Relaxed structures: CuBi with Zn on 6 of 12 Cu sites and Al on 6 of 12 Bi sites

The cell and atoms relaxed within their starting symmetry. The learned potential PET-MAD chose the sites of any additives.

The crystal (Al6Bi6Cu6Zn6), relaxed in r2SCAN:
24
Lattice="6.1525 0.1249 0.3309 2.5887 9.4069 -0.3862 1.7477 3.5969 8.601" pbc="T T T"
Zn 2.562 9.093 -0.181
Al 3.546 6.616 -0.05
Al 6.503 6.949 -0.006
Bi 2.021 1.862 0.094
Cu 4.778 8.625 0.948
Zn 4.223 0.775 1.737
Bi 1.77 5.567 1.909
Cu 6.523 1.164 2.499
Al 2.955 8.088 2.748
Al 6.168 7.801 2.878
Bi 4.699 3.239 3.061
Zn 4.944 10.07 3.056
Zn 1.148 2.878 3.653
Cu 7.345 9.86 3.865
Bi 4.389 6.89 4.951
Cu 3.067 2.272 5.078
Zn 8.018 11.754 5.408
Al 5.67 9.396 5.728
Al 8.782 9.239 5.855
Bi 7.814 4.546 6.309
Cu 3.891 11.025 6.531
Cu 6.148 12.05 7.028
Zn 5.705 3.609 7.944
Bi 7.014 8.066 7.884
